Relaxed surfaces of La3Zn22 (I41/amd)

Miller indices refer to the conventional cell with roughly a = 8.9 Å, c = 21.2 Å. A slab's termination, or an adsorbate's site, needn't be the most stable one. Unless it was free, the lattice is the bulk crystal's, which may come from another functional.

A (323) slab (30 La and 220 Zn atoms), relaxed in r2SCAN+rVV10 with the first 83 atoms held:
250
Lattice="17.4935 0 0 6.9933 20.3195 0 0 0 27.0825" pbc="T T F"
Zn 11.587 5.99 11.438
Zn 3.037 6.177 11.49
Zn 10.426 8.33 11.509
Zn 19.685 18.204 11.475
Zn 15.574 4.035 11.626
La 8.983 11.214 11.576
Zn 10.403 14.235 11.571
Zn 9.155 18.908 11.608
Zn 18.238 4.69 11.652
Zn 14.985 16.184 11.694
Zn 18.541 10.177 11.875
La 11.885 17.299 11.888
Zn 13.212 20.296 11.929
Zn 5.01 8.166 11.986
Zn 10.116 1.984 12.23
Zn 21.471 16.434 12.174
Zn 13.379 0.403 12.319
Zn 9.006 6.159 12.327
Zn 7.949 14.377 12.443
Zn 17.392 2.275 12.559
Zn 13.018 8.032 12.568
Zn 16.282 6.451 12.656
Zn 11.92 12.32 12.713
Zn 3.894 0.268 12.901
Zn 20.179 8.458 12.957
La 4.012 11.455 12.999
Zn 14.85 18.577 13.012
Zn 8.16 3.744 13.235
Zn 18.406 12.57 13.193
Zn 10.824 4.4 13.261
Zn 6.742 9.846 13.279
Zn 5.495 14.519 13.315
La 6.915 17.54 13.31
Zn 15.972 0.104 13.378
Zn 5.868 2.257 13.397
Zn 14.811 2.444 13.448
Zn 13.706 10.55 13.412
Zn 16.414 10.721 13.519
Zn 1.241 0.276 13.565
Zn 8.121 0.953 13.611
La 2.823 3.305 13.621
Zn 6.718 7.05 13.619
Zn 8.904 8.434 13.599
Zn 17.651 8.434 13.599
Zn 11.091 9.818 13.579
La 14.985 13.563 13.577
Zn 9.687 15.915 13.588
Zn 16.568 16.593 13.633
Zn 21.148 18.594 13.599
Zn 18.888 6.147 13.679
Zn 4.103 6.319 13.787
Zn 20.491 14.425 13.75
Zn 11.941 14.611 13.801
Zn 19.331 16.765 13.82
Zn 12.314 2.35 13.883
Zn 11.066 7.023 13.919
Zn 6.985 12.469 13.937
La 17.887 19.648 13.888
Zn 16.896 4.299 14.006
Zn 9.649 13.125 13.964
La 13.796 5.414 14.199
Zn 15.123 8.411 14.241
Zn 9.952 18.611 14.187
Zn 13.915 16.6 14.298
Zn 5.888 4.549 14.486
Zn 19.02 10.418 14.542
Zn 4.79 8.837 14.631
Zn 17.91 14.594 14.639
Zn 9.86 2.492 14.755
Zn 8.803 10.709 14.871
Zn 21.923 16.466 14.88
Zn 13.831 0.435 15.025
Zn 7.693 14.885 14.968
Zn 12.798 8.702 15.212
Zn 16.761 6.692 15.324
Zn 11.59 16.892 15.269
La 12.917 19.889 15.311
Zn 2.824 0.684 15.505
Zn 17.064 12.178 15.546
Zn 7.406 2.634 15.627
La 8.826 5.654 15.622
Zn 19.728 12.834 15.573
Zn 15.647 18.28 15.591
Zn 14.526 17.914 7.928
Zn 5.581 9.985 8.214
Zn 19.716 11.629 8.183
Zn 6.516 5.445 8.297
Zn 18.607 15.684 8.39
La 10.788 14.994 8.497
Zn 14.702 1.783 8.587
Zn 10.534 3.876 8.551
Zn 9.408 11.91 8.609
La 6.579 0.621 8.652
Zn 14.706 7.029 8.736
Zn 7.544 16.016 8.743
Zn 5.03 3.404 8.769
Zn 17.402 7.929 8.801
Zn 13.549 13.292 8.819
Zn 20.408 14.026 8.809
Zn 12.171 17.943 8.782
Zn 3.265 1.657 8.866
Zn 7.956 3.534 8.901
Zn 14.769 4.347 8.874
Zn 12.46 5.587 8.868
Zn 8.06 9.597 8.922
Zn 15.547 11.751 8.908
Zn 6.927 11.953 8.917
Zn 17.713 13.206 8.891
Zn 5.578 14.161 8.891
La 21.626 17 8.911
Zn 16.402 19.359 8.911
Zn 4.057 5.924 9.035
La 9.427 6.732 9.008
Zn 13.276 10.525 8.96
Zn 17.681 10.451 9.016
Zn 23.166 20.09 9.018
Zn 8.45 20.188 9.132
La 17.582 2.789 9.214
Zn 6.125 7.757 9.177
Zn 10.664 9.737 9.185
Zn 16.306 16.569 9.246
Zn 9.68 17.867 9.233
Zn 18.562 18.038 9.228
Zn 19.056 5.931 9.296
Zn 13.739 15.917 9.292
Zn 9.613 1.689 9.464
Zn 4.395 11.894 9.541
Zn 12.498 8.031 9.632
La 20.46 8.898 9.616
Zn 20.574 20.036 9.624
Zn 8.229 13.889 9.838
Zn 11.511 12.296 9.933
Zn 16.581 5.831 9.979
Zn 7.052 18.11 9.958
Zn 15.573 14.142 10.148
Zn 11.072 19.901 10.173
Zn 2.932 3.85 10.306
Zn 14.347 18.401 10.436
Zn 11.275 0.048 10.599
La 12.631 3.031 10.739
Zn 19.506 12.219 10.721
Zn 5.989 10.191 10.815
Zn 9.423 4.141 10.958
La 15.501 9.096 10.975
Zn 6.186 15.675 10.952
Zn 8.925 16.273 11.025
Zn 15.374 1.447 11.086
Zn 4.755 2.062 11.098
Zn 14.077 6.068 11.101
Zn 14.084 11.948 11.127
Zn 21.426 14.143 11.134
Zn 2.144 1.422 11.242
Zn 7.464 2.245 11.188
Zn 16.821 12.096 11.217
Zn 12.918 14.358 11.185
Zn 8.772 0.006 11.291
Zn 17.484 0.008 11.294
La 6.078 5.103 11.28
Zn 18.271 7.479 11.328
Zn 7.646 8.149 11.27
Zn 12.229 10.144 11.275
Zn 6.23 12.855 11.269
Zn 22.289 18.908 11.283
La 18.368 15.154 11.376
Zn 16.988 18.018 11.382
Zn 7.396 8.557 15.706
Zn 14.782 10.703 15.651
Zn 22.606 19.013 15.72
La 16.933 1.721 15.824
Zn 6.238 10.864 15.765
Zn 7.798 19.166 15.767
Zn 11.581 4.015 15.929
Zn 5.587 6.728 15.922
Zn 10.162 8.721 15.929
Zn 17.034 9.388 15.865
La 11.736 11.764 15.908
Zn 9.079 16.886 15.893
Zn 17.819 16.858 15.913
Zn 20.01 18.276 15.915
Zn 4.891 2.511 15.971
Zn 18.486 4.749 15.996
Zn 10.348 14.623 16.007
Zn 15.661 15.45 15.96
Zn 13.88 2.73 16.065
Zn 3.723 4.91 16.089
Zn 3.738 10.797 16.096
Zn 13.051 14.815 16.1
Zn 19.931 15.422 16.113
Zn 8.885 0.604 16.184
Zn 11.631 1.202 16.243
La 19.798 7.766 16.222
Zn 8.389 12.729 16.243
Zn 11.818 6.681 16.384
Zn 15.796 4.659 16.478
La 5.175 13.827 16.455
Zn 6.519 16.8 16.543
Zn 14.866 13.019 16.892
Zn 13.746 17.275 17.037
Zn 10.416 18.866 17.029
Zn 2.197 2.644 17.193
Zn 18.723 11.038 17.214
Zn 17.766 19.081 17.236
Zn 6.29 4.567 17.266
Zn 9.593 2.984 17.357
Zn 13.419 4.979 17.647
La 14.845 7.982 17.579
Zn 5.306 8.837 17.574
Zn 21.732 17.156 17.575
Zn 8.195 15.187 17.712
Zn 1.513 0.203 17.9
Zn 4.095 0.923 17.86
Zn 16.242 10.934 17.881
Zn 7.143 7.132 18.015
Zn 11.683 9.11 18.013
La 17.72 14.079 17.977
Zn 23.707 19.134 17.98
Zn 15.173 19.322 17.984
Zn 13.751 10.954 18.142
Zn 16.352 16.998 18.072
Zn 4.53 6.335 18.234
Zn 17.626 6.421 18.205
La 8.385 10.136 18.199
Zn 19.142 17.102 18.182
Zn 8.361 17.836 18.174
Zn 12.245 2.714 18.315
Zn 17.559 3.693 18.327
Zn 10.888 4.92 18.28
Zn 2.262 5.099 18.283
Zn 9.752 7.276 18.275
Zn 5.349 11.285 18.338
Zn 20.532 12.519 18.33
Zn 9.86 13.342 18.301
Zn 14.541 15.197 18.344
Zn 12.664 19.297 18.293
La 20.675 20.193 18.283
Zn 14.918 2.845 18.383
Zn 4.265 3.52 18.366
Zn 17.9 8.944 18.394
Zn 12.744 13.48 18.421
Zn 10.292 0.863 18.456
Zn 20.595 9.846 18.462
La 11.218 16.251 18.517
Zn 8.406 4.967 18.584
Zn 7.282 12.994 18.641
Zn 20.597 15.083 18.612
La 7.054 1.89 18.703
Zn 16.729 1.177 18.801
Zn 11.292 11.418 18.889
Zn 15.568 5.258 19.026
Zn 12.237 6.887 18.984

A (100) slab (18 La and 132 Zn atoms), relaxed in r2SCAN+rVV10 with the first 50 atoms held:
150
Lattice="8.8252 0 0 0 21.101 0 0 0 27.5879" pbc="T T F"
Zn 0 0 12.233
Zn 4.413 0 12.233
Zn 5.329 2.435 12.233
Zn 7.909 2.435 12.233
La 2.206 2.638 12.233
La 6.619 5.343 12.233
Zn 0.889 5.582 12.233
Zn 3.524 5.582 12.233
Zn 4.608 7.959 12.233
Zn 8.63 7.959 12.233
La 6.619 10.483 12.233
La 2.206 10.618 12.233
Zn 0.195 13.142 12.233
Zn 4.218 13.142 12.233
Zn 5.301 15.519 12.233
Zn 7.936 15.519 12.233
La 2.206 15.758 12.233
La 6.619 18.463 12.233
Zn 0.916 18.666 12.233
Zn 3.496 18.666 12.233
Zn 2.206 7.71 13.522
Zn 6.619 13.391 13.522
Zn 6.619 0.306 13.55
Zn 2.206 20.795 13.55
Zn 6.619 7.867 14.244
Zn 2.206 13.234 14.244
Zn 4.465 3.979 14.292
Zn 8.773 3.979 14.292
Zn 0.052 17.122 14.292
Zn 4.361 17.122 14.292
Zn 2.206 5.275 14.439
Zn 0.146 9.254 14.387
Zn 4.266 9.254 14.387
Zn 4.559 11.847 14.387
Zn 8.679 11.847 14.387
Zn 6.619 15.826 14.439
Zn 0.146 1.297 14.491
Zn 4.266 1.297 14.491
Zn 4.559 19.805 14.491
Zn 8.679 19.805 14.491
Zn 6.619 2.684 14.634
Zn 4.465 6.572 14.585
Zn 8.773 6.572 14.585
Zn 0.052 14.529 14.585
Zn 4.361 14.529 14.585
Zn 2.206 18.417 14.634
Zn 6.619 10.244 15.328
Zn 2.206 10.857 15.328
Zn 2.206 2.84 15.355
Zn 6.619 18.261 15.355
La 6.619 0.063 7.825
Zn 0.921 4.937 7.802
Zn 3.492 4.937 7.802
La 2.206 7.892 7.792
Zn 0 10.551 7.754
Zn 4.413 10.551 7.754
La 6.619 13.209 7.792
Zn 5.334 16.164 7.802
Zn 7.904 16.164 7.802
La 2.206 21.038 7.825
Zn 4.619 2.654 7.886
Zn 8.619 2.654 7.886
La 6.619 5.21 7.86
Zn 5.354 8.146 7.873
Zn 7.884 8.146 7.873
Zn 0.941 12.955 7.873
Zn 3.472 12.955 7.873
La 2.206 15.891 7.86
Zn 0.207 18.447 7.886
Zn 4.206 18.447 7.886
Zn 6.619 10.29 9.027
Zn 2.206 10.811 9.027
Zn 2.206 2.823 9.054
Zn 6.619 18.278 9.054
Zn 6.619 2.691 9.813
Zn 2.206 18.41 9.813
Zn 0.164 1.277 9.941
Zn 4.249 1.277 9.941
Zn 4.462 6.568 9.859
Zn 8.775 6.568 9.859
Zn 0.05 14.533 9.859
Zn 4.363 14.533 9.859
Zn 4.576 19.824 9.941
Zn 8.661 19.824 9.941
Zn 2.206 5.255 10.056
Zn 0.177 9.257 10.077
Zn 4.236 9.257 10.077
Zn 4.59 11.844 10.077
Zn 8.648 11.844 10.077
Zn 6.619 15.847 10.056
Zn 4.482 3.993 10.255
Zn 8.756 3.993 10.255
Zn 6.619 7.88 10.285
Zn 2.206 13.221 10.285
Zn 0.069 17.108 10.255
Zn 4.344 17.108 10.255
Zn 6.619 0.303 10.896
Zn 2.206 7.711 10.908
Zn 6.619 13.39 10.908
Zn 2.206 20.798 10.896
La 6.619 0.018 16.618
Zn 4.597 2.565 16.623
Zn 8.641 2.565 16.623
Zn 0.905 4.962 16.639
Zn 3.507 4.962 16.639
La 2.206 7.927 16.588
Zn 5.324 8.111 16.566
Zn 7.914 8.111 16.566
Zn 0.911 12.99 16.566
Zn 3.502 12.99 16.566
La 6.619 13.174 16.588
Zn 5.318 16.139 16.639
Zn 7.92 16.139 16.639
Zn 0.184 18.536 16.623
Zn 4.228 18.536 16.623
La 2.206 21.083 16.618
La 6.619 5.19 16.716
Zn 0 10.551 16.712
Zn 4.413 10.551 16.712
La 2.206 15.911 16.716
Zn 6.619 10.468 18.59
Zn 2.206 10.633 18.59
Zn 4.429 6.562 18.699
Zn 8.809 6.562 18.699
Zn 0.016 14.539 18.699
Zn 4.397 14.539 18.699
Zn 6.619 2.596 18.758
Zn 2.206 18.505 18.758
Zn 0.02 1.285 18.873
Zn 4.393 1.285 18.873
Zn 4.448 3.937 18.889
Zn 8.79 3.937 18.889
Zn 2.206 5.261 18.947
Zn 6.619 7.855 18.858
Zn 0.042 9.18 18.905
Zn 4.371 9.18 18.905
Zn 4.454 11.922 18.905
Zn 8.784 11.922 18.905
Zn 2.206 13.246 18.858
Zn 6.619 15.84 18.947
Zn 0.035 17.164 18.889
Zn 4.377 17.164 18.889
Zn 4.432 19.816 18.873
Zn 8.806 19.816 18.873
Zn 2.206 2.657 19.068
Zn 6.619 18.445 19.068
Zn 2.206 7.859 19.53
Zn 6.619 13.242 19.53
Zn 6.619 0.015 19.579
Zn 2.206 21.086 19.579

A (104) slab (30 La and 220 Zn atoms), relaxed in r2SCAN+rVV10 with the first 68 atoms held:
250
Lattice="8.8252 0 0 0 41.1266 0 0 0 26.96" pbc="T T F"
Zn 5.301 4.49 11.479
Zn 7.936 4.49 11.479
Zn 6.619 33.889 11.629
Zn 2.206 28.825 11.704
Zn 6.619 39.315 12.052
Zn 6.619 28.286 12.208
Zn 2.206 34.204 12.155
Zn 6.619 2.439 12.348
Zn 2.206 23.002 12.348
Zn 2.206 38.615 12.288
Zn 2.206 7.388 12.408
Zn 2.206 11.8 12.541
Zn 6.619 17.717 12.488
Zn 6.619 6.689 12.644
Zn 2.206 17.178 12.992
Zn 6.619 12.115 13.067
Zn 5.301 0.388 13.217
Zn 7.936 0.388 13.217
Zn 0.916 36.427 13.306
Zn 3.496 36.427 13.306
La 2.206 0.51 13.422
Zn 0.146 13.43 13.434
Zn 4.266 13.43 13.434
Zn 4.608 15.944 13.44
Zn 8.63 15.944 13.44
Zn 4.465 18.675 13.424
Zn 8.773 18.675 13.424
Zn 4.465 23.793 13.386
Zn 8.773 23.793 13.386
La 6.619 31.355 13.422
Zn 0.052 2.978 13.536
Zn 4.361 2.978 13.536
Zn 0.195 5.709 13.52
Zn 4.218 5.709 13.52
Zn 4.559 8.223 13.526
Zn 8.679 8.223 13.526
Zn 0 10.826 13.48
Zn 4.413 10.826 13.48
La 6.619 21.143 13.538
La 2.206 26.249 13.48
Zn 0.146 28.875 13.472
Zn 4.266 28.875 13.472
La 2.206 31.424 13.538
Zn 4.559 33.904 13.488
Zn 8.679 33.904 13.488
La 6.619 36.531 13.48
Zn 0.052 38.987 13.574
Zn 4.361 38.987 13.574
Zn 0.889 21.265 13.743
Zn 3.524 21.265 13.743
Zn 5.329 26.353 13.654
Zn 7.909 26.353 13.654
Zn 2.206 9.538 13.893
Zn 6.619 4.475 13.968
Zn 2.206 14.964 14.316
Zn 6.619 9.853 14.419
Zn 2.206 3.936 14.472
Zn 6.619 14.265 14.552
Zn 2.206 19.214 14.612
Zn 6.619 39.778 14.612
Zn 6.619 24.164 14.672
Zn 6.619 28.576 14.805
Zn 2.206 34.493 14.752
Zn 2.206 23.465 14.908
Zn 2.206 28.89 15.331
Zn 6.619 33.954 15.256
Zn 0.889 17.163 15.481
Zn 3.524 17.163 15.481
Zn 6.619 9.793 8.137
Zn 6.619 25.115 8.239
Zn 6.619 14.468 8.327
Zn 2.206 14.564 8.266
Zn 2.206 19.693 8.254
Zn 6.619 17.112 8.641
Zn 2.206 24.738 8.589
Zn 5.256 7.768 8.664
Zn 7.982 7.768 8.664
Zn 6.619 19.695 8.669
Zn 6.619 22.289 8.747
Zn 0.894 2.882 8.876
Zn 3.519 2.882 8.876
La 2.206 8.11 8.924
Zn 2.206 17.146 8.927
Zn 4.414 18.392 8.879
Zn 8.823 18.392 8.879
Zn 4.474 23.576 8.91
Zn 8.764 23.576 8.91
Zn 4.438 26.206 8.929
Zn 8.8 26.206 8.929
Zn 0.112 36.428 8.944
Zn 4.3 36.428 8.944
La 6.619 39.012 8.91
Zn 4.532 0.455 8.988
Zn 8.705 0.455 8.988
La 6.619 3.011 8.95
Zn 0 10.53 9.048
Zn 4.412 10.53 9.048
Zn 0.074 13.258 9.002
Zn 4.339 13.258 9.002
Zn 4.424 15.83 8.968
Zn 8.813 15.83 8.968
Zn 4.424 20.992 8.961
Zn 8.814 20.992 8.961
Zn 2.206 22.267 8.982
La 6.619 28.636 9.022
Zn 0.001 31.293 8.991
Zn 4.412 31.293 8.991
La 2.206 33.885 8.983
La 2.206 39.012 8.997
Zn 0.087 5.386 9.065
Zn 4.325 5.386 9.065
Zn 0.883 28.812 9.202
Zn 3.529 28.812 9.202
Zn 5.331 33.846 9.169
Zn 7.907 33.846 9.169
Zn 6.619 12.052 9.265
Zn 2.206 11.596 9.629
Zn 6.619 6.153 10.042
Zn 2.206 26.793 10.087
Zn 6.619 36.066 10.064
Zn 2.206 0.951 10.151
Zn 2.206 30.954 10.202
Zn 6.619 31.67 10.155
Zn 6.619 0.43 10.693
Zn 2.206 36.481 10.757
Zn 0.873 24.741 11.048
Zn 3.539 24.741 11.048
Zn 0.068 7.026 11.127
Zn 4.344 7.026 11.127
Zn 5.332 19.612 11.077
Zn 7.905 19.612 11.077
Zn 4.59 37.794 11.131
Zn 8.648 37.794 11.131
Zn 0.038 1.885 11.23
Zn 4.374 1.885 11.23
Zn 4.578 12.103 11.23
Zn 8.66 12.103 11.23
La 2.206 14.615 11.202
Zn 0.164 17.147 11.222
Zn 4.248 17.147 11.222
La 2.206 19.757 11.227
La 6.619 24.797 11.225
Zn 4.414 35.194 11.247
Zn 8.823 35.194 11.247
Zn 0.212 40.282 11.164
Zn 4.2 40.282 11.164
La 2.206 4.352 11.294
La 6.619 9.452 11.292
La 6.619 14.691 11.302
Zn 4.457 22.189 11.277
Zn 8.781 22.189 11.277
Zn 4.488 27.293 11.294
Zn 8.75 27.293 11.294
Zn 4.645 30.031 11.296
Zn 8.593 30.031 11.296
Zn 0.202 32.564 11.304
Zn 4.21 32.564 11.304
Zn 0.923 9.589 11.374
Zn 3.489 9.589 11.374
La 2.206 6.942 15.647
Zn 5.338 12.072 15.566
Zn 7.9 12.072 15.566
La 6.619 1.914 15.724
Zn 4.579 4.518 15.749
Zn 8.658 4.518 15.749
Zn 0.164 9.558 15.732
Zn 4.249 9.558 15.732
La 2.206 12.193 15.716
La 6.619 17.288 15.691
Zn 4.453 19.766 15.732
Zn 8.785 19.766 15.732
Zn 0.006 27.587 15.71
Zn 4.407 27.587 15.71
Zn 4.546 30.218 15.669
Zn 8.692 30.218 15.669
Zn 0.225 32.769 15.742
Zn 4.187 32.769 15.742
Zn 0.074 35.474 15.707
Zn 4.338 35.474 15.707
La 2.206 37.989 15.722
Zn 0.034 40.599 15.686
Zn 4.379 40.599 15.686
La 6.619 7.052 15.759
Zn 4.49 14.656 15.8
Zn 8.747 14.656 15.8
Zn 4.624 22.507 15.795
Zn 8.614 22.507 15.795
Zn 0.179 24.995 15.832
Zn 4.234 24.995 15.832
Zn 0.919 2.055 15.887
Zn 3.494 2.055 15.887
Zn 5.282 38.048 15.913
Zn 7.956 38.048 15.913
Zn 6.619 26.314 16.215
Zn 2.206 21.223 16.261
Zn 6.619 31.666 16.451
Zn 6.619 20.714 16.805
Zn 2.206 31.117 16.843
Zn 6.619 36.025 16.845
Zn 2.206 26.71 16.898
Zn 2.206 15.475 16.967
Zn 6.619 10.108 17.326
Zn 2.206 9.661 17.69
Zn 0.919 28.912 17.806
Zn 3.494 28.912 17.806
Zn 6.619 40.5 17.802
Zn 0.078 11.181 17.913
Zn 4.335 11.181 17.913
Zn 4.479 16.253 17.892
Zn 8.759 16.253 17.892
Zn 5.294 34.062 17.864
Zn 7.944 34.062 17.864
Zn 0.004 0.678 17.999
Zn 4.408 0.678 17.999
Zn 6.619 4.54 18.018
Zn 0.015 5.862 17.998
Zn 4.397 5.862 17.998
Zn 4.473 8.452 17.978
Zn 8.764 8.452 17.978
La 6.619 13.543 18.013
La 2.206 18.643 17.998
Zn 0.12 21.211 17.971
Zn 4.293 21.211 17.971
La 6.619 23.761 17.976
Zn 4.536 26.354 18.017
Zn 8.702 26.354 18.017
La 6.619 28.915 18.019
La 2.206 34.171 17.983
Zn 0.001 3.279 18.094
Zn 4.412 3.279 18.094
Zn 5.31 18.787 18.092
Zn 7.928 18.787 18.092
La 2.206 23.77 18.05
Zn 0.013 31.457 18.068
Zn 4.4 31.457 18.068
Zn 0.021 36.623 18.051
Zn 4.392 36.623 18.051
Zn 0.064 39.217 18.057
Zn 4.349 39.217 18.057
Zn 0.849 13.696 18.166
Zn 3.564 13.696 18.166
Zn 2.206 40.516 18.182
Zn 2.206 1.984 18.3
Zn 2.206 4.568 18.33
Zn 6.619 38.047 18.406
Zn 2.206 7.226 18.627
Zn 6.619 1.974 18.696
Zn 6.619 7.151 18.698
Zn 2.206 37.701 18.719
Zn 6.619 32.197 18.938

A (215) slab (24 La and 176 Zn atoms), relaxed in r2SCAN+rVV10 with the first 82 atoms held:
200
Lattice="17.4935 0 0 -6.3631 16.2952 0 0 0 28.0856" pbc="T T F"
Zn 0.79 7.638 11.91
Zn 7.378 0.703 11.98
Zn 6.329 15.86 11.978
La 0.597 4.372 12.107
Zn 5.693 9.068 12.24
Zn 3.621 15.946 12.161
Zn 0.101 0.995 12.308
Zn 8.346 9.727 12.325
Zn 0.338 10.321 12.26
Zn 11.626 1.829 12.389
Zn 2.93 9.234 12.432
La 11.052 13.959 12.421
Zn 5.18 2.301 12.538
Zn 2.682 1.858 12.58
La 10.376 7.252 12.735
Zn 10.671 10.657 12.729
Zn 7.634 3.15 12.781
Zn -4.295 11.298 12.781
Zn 4.452 11.298 12.781
Zn -1.767 11.938 12.834
La -1.471 15.344 12.828
Zn 10.088 3.999 13.025
Zn 12.585 4.442 12.983
La -2.147 8.636 13.142
Zn 5.974 13.361 13.131
Zn 3.641 4.471 13.174
Zn 0.558 12.868 13.238
Zn 15.166 5.305 13.255
Zn 8.566 12.274 13.303
Zn 3.211 13.527 13.323
Zn 5.283 6.649 13.402
La 14.67 1.928 13.456
Zn 7.889 5.597 13.583
Zn 2.575 6.736 13.585
Zn 8.114 14.957 13.653
Zn 9.333 1.493 13.846
Zn -4.444 16.156 13.945
Zn -3.669 13.493 14.002
Zn 1.629 15.405 13.958
Zn 7.411 8.218 14.137
Zn 6.614 10.814 14.145
Zn 1.113 8.799 14.223
Zn 2.265 11.115 14.154
Zn -0.039 6.483 14.292
Zn 13.105 6.784 14.3
Zn 12.309 9.38 14.309
Zn 5.895 4.105 14.444
Zn 6.67 1.442 14.5
Zn 0.597 2.193 14.488
Zn 10.386 16.105 14.6
Zn 11.605 2.64 14.792
Zn -0.349 10.862 14.86
Zn 11.83 12 14.862
Zn -3.057 10.949 15.043
La 5.049 15.669 14.99
Zn -0.985 4.071 15.122
Zn 11.153 5.323 15.143
Zn 1.668 4.73 15.208
Zn 4.554 12.293 15.19
Zn 13.745 4.236 15.315
La 4.373 8.962 15.304
Zn -1.415 13.127 15.272
Zn 9.632 13.598 15.42
Zn 7.135 13.156 15.463
La 3.697 2.254 15.618
Zn 3.993 5.66 15.612
Zn -2.226 6.3 15.664
Zn 6.521 6.3 15.664
Zn 9.048 6.94 15.716
La 9.344 10.346 15.71
Zn -5.408 14.448 15.664
Zn -2.954 15.297 15.908
Zn -0.456 15.74 15.865
La 8.668 3.638 16.024
Zn -0.704 8.364 16.013
Zn 8.488 0.307 16.138
Zn 11.374 7.87 16.12
Zn 8.094 15.768 16.057
Zn 1.888 7.277 16.185
Zn 14.027 8.529 16.206
Zn 16.099 1.651 16.285
La 1.629 13.226 16.339
Zn 4.727 0.411 8.174
Zn -1.387 7.247 8.417
Zn -2.293 9.974 8.404
Zn 3.38 2.532 8.493
Zn 2.207 0.145 8.619
Zn 14.562 3.22 8.738
Zn 15.222 0.638 8.769
Zn -3.531 12.16 8.882
Zn 14.072 5.705 9.044
Zn 12.628 9.826 8.962
Zn 7.352 12.773 9.106
Zn 1.882 4.494 9.189
Zn -0.826 4.695 9.161
La 7.246 9.344 9.251
Zn -5.164 14.078 9.384
Zn 6.982 15.33 9.358
La 6.628 2.7 9.501
Zn 6.978 6.04 9.51
Zn 9.56 14.209 9.478
Zn -2.472 14.677 9.483
Zn 0.825 6.723 9.577
Zn 11.845 7.322 9.696
Zn 8.738 0.011 9.827
Zn 9.362 6.927 9.774
Zn -0.061 15.688 9.823
Zn 11.099 16.212 9.804
La 11.501 4.113 9.942
Zn 14.291 8.138 9.95
La -0.377 12.333 9.861
Zn 11.194 0.595 9.975
Zn 1.358 2.094 10.045
Zn -0.634 9.064 10.116
Zn 1.841 9.501 10.123
Zn 10.296 9.426 10.229
La 4.483 13.596 10.208
Zn 4.304 10.212 10.342
Zn 11.741 11.739 10.281
Zn 13.474 1.635 10.416
Zn 16.314 2.272 10.427
La 3.924 6.88 10.481
Zn 4.131 1.051 10.592
Zn 9.185 11.685 10.596
Zn 3.731 3.68 10.749
Zn -2.796 10.612 10.857
Zn 9.356 2.197 11.049
Zn -1.492 6.472 11.027
Zn 8.632 4.816 11.056
Zn 14.609 4.101 11.151
Zn 6.581 11.468 11.345
Zn -3.418 13.224 11.299
Zn -4.204 15.831 11.304
Zn 8.948 16.115 11.311
Zn 2.299 11.787 11.395
Zn 7.818 13.789 11.407
Zn 1.534 14.379 11.379
Zn 13.348 6.436 11.631
Zn 12.566 9.134 11.594
Zn 5.952 4.804 11.677
Zn 7.297 7.262 11.67
Zn 1.198 0.567 16.449
Zn 13.4 1.775 16.471
Zn 1.405 9.949 16.542
Zn 12.44 10.357 16.774
Zn 6.385 11.152 16.81
Zn -3.682 12.817 16.79
Zn 7.156 8.461 16.853
Zn 0.676 3.199 17.033
Zn 11.872 3.811 17.042
Zn -0.077 5.789 17.033
Zn 10.769 1.453 17.142
Zn 6.427 1.78 17.062
Zn 5.654 4.369 17.122
Zn 13.13 6.131 17.101
Zn 5.101 13.524 17.286
Zn 3.761 11.128 17.371
Zn 11.103 12.782 17.384
Zn 10.353 15.414 17.382
Zn 5.025 6.961 17.595
Zn -1.428 14.035 17.705
Zn 10.504 5.914 17.875
La -1.674 10.706 17.929
Zn 6.254 15.969 18.014
Zn 4.488 0.252 18.147
Zn 7.925 5.872 18.117
Zn -2.084 7.392 18.104
La 15.23 4.005 18.223
Zn 9.418 8.18 18.233
Zn 3.226 15.259 18.196
Zn 0.392 8.024 18.314
Zn 2.863 8.509 18.317
Zn 0.647 15.476 18.32
Zn 14.906 0.722 18.46
Zn 2.331 1.858 18.525
Zn 5.414 9.449 18.494
La 8.23 13.497 18.492
Zn -0.111 1.296 18.644
Zn 8.605 1.35 18.629
La 2.579 5.241 18.572
Zn 10.375 10.692 18.666
Zn 4.635 2.852 18.841
Zn 7.879 10.284 18.753
Zn 1.464 11.008 18.777
Zn 12.772 11.596 18.938
La -4.44 14.936 18.89
Zn 10.164 3.347 19.001
Zn 12.735 2.267 19.081
Zn 7.392 3.523 19.055
La 12.481 8.275 19.177
Zn 12.351 4.823 19.337
Zn 3.161 12.876 19.257
Zn 5.696 11.881 19.401
Zn 7.079 7.768 19.487
Zn 5.723 5.381 19.564
Zn 10.872 0.65 19.66
Zn 6.337 1.218 19.679
Zn 5.196 14.396 19.694
Zn 4.508 7.592 20.03
Zn 3.6 10.362 20.014
